Relaxed point defects in Ca3Ag2Sn2P4 (P-3m1)

Each is one defect in a periodic cell, named by the atoms that it adds and removes. Nearby atoms may have rearranged, and its site needn't be the most stable one. Unless it was free, the lattice is the bulk crystal's, which may come from another functional.

One Ag vacancy (Ag13Ca21P28Sn14), relaxed in r2SCAN+rVV10:
76
Lattice="0 0 -16.9612 8.3759 7.2537 -16.9612 10.4698 -3.6269 16.9612" pbc="T T T"
P 10.465 6.057 -28.309
Sn 10.47 6.046 -23.961
P 8.373 4.834 -22.618
P 12.564 4.836 -22.613
Ca 6.282 3.627 -20.863
Ca 10.457 3.64 -20.881
Ca 8.376 7.24 -20.884
Ag 2.098 1.212 -18.933
P 4.197 2.408 -18.915
P 8.38 2.431 -18.915
Ag 12.564 4.836 -18.918
Ag 8.372 4.858 -18.869
P 10.471 6.049 -18.915
Ca 6.282 3.627 -16.924
Ca 10.469 3.619 -16.931
Ca 14.665 3.63 -16.931
P 6.283 1.208 -15.042
P 1.992 1.268 -15.014
Ag 4.161 2.402 -14.969
Ag 8.404 2.403 -14.969
Ag 12.534 2.404 -14.97
P 8.377 4.837 -15.042
P 12.564 4.836 -15.029
Ag 10.473 6.078 -14.97
Ca 4.194 0.005 -13.057
Ca 6.282 3.627 -13.058
Ca 10.463 3.63 -13.057
Ca 14.659 3.62 -13.057
P 4.178 2.42 -11.347
P 8.38 2.408 -11.347
P 12.556 2.407 -11.348
P 16.758 2.426 -11.347
Sn 2.114 1.199 -9.973
Sn 6.284 1.206 -10.007
Sn 10.468 1.231 -9.973
Sn 14.654 1.208 -10.007
Sn 8.377 4.839 -10.007
Sn 12.564 4.836 -10.008
Sn 6.282 -1.21 -7
Sn 10.47 -1.209 -6.99
Sn 4.187 2.417 -7.003
Sn 8.377 2.417 -7.003
Sn 12.563 2.418 -7
Sn 16.752 2.419 -7.003
P 6.282 1.213 -5.657
P 14.661 1.207 -5.657
P 2.097 1.208 -5.646
P 10.469 1.212 -5.646
Ca 4.206 0.004 -3.919
Ca 8.364 0.007 -3.923
Ca 12.576 0.007 -3.923
Ca 14.653 3.609 -3.919
Ag 8.376 -2.423 -1.972
P 6.285 -1.212 -1.953
P 10.47 -1.209 -1.973
Ag 10.465 1.211 -1.972
P 12.559 2.417 -1.953
P 16.739 2.415 -1.954
Ag 6.303 1.201 -1.908
Ag 14.64 1.195 -1.908
Ca 4.181 0.004 0.031
Ca 10.47 -3.51 0.079
Ca 8.477 -0.059 0.079
Ca 12.462 -0.058 0.079
P 8.478 -2.359 1.947
P 10.47 1.091 1.947
P 14.656 1.209 1.919
Ag 6.309 -1.228 1.992
Ag 16.751 2.449 1.993
Ca 10.47 -3.487 3.845
Ca 8.497 -0.07 3.845
Ca 12.442 -0.069 3.845
P 6.295 -1.211 5.614
P 10.47 -1.209 5.7
Sn 8.357 -2.43 6.988
P 8.374 -2.42 11.315
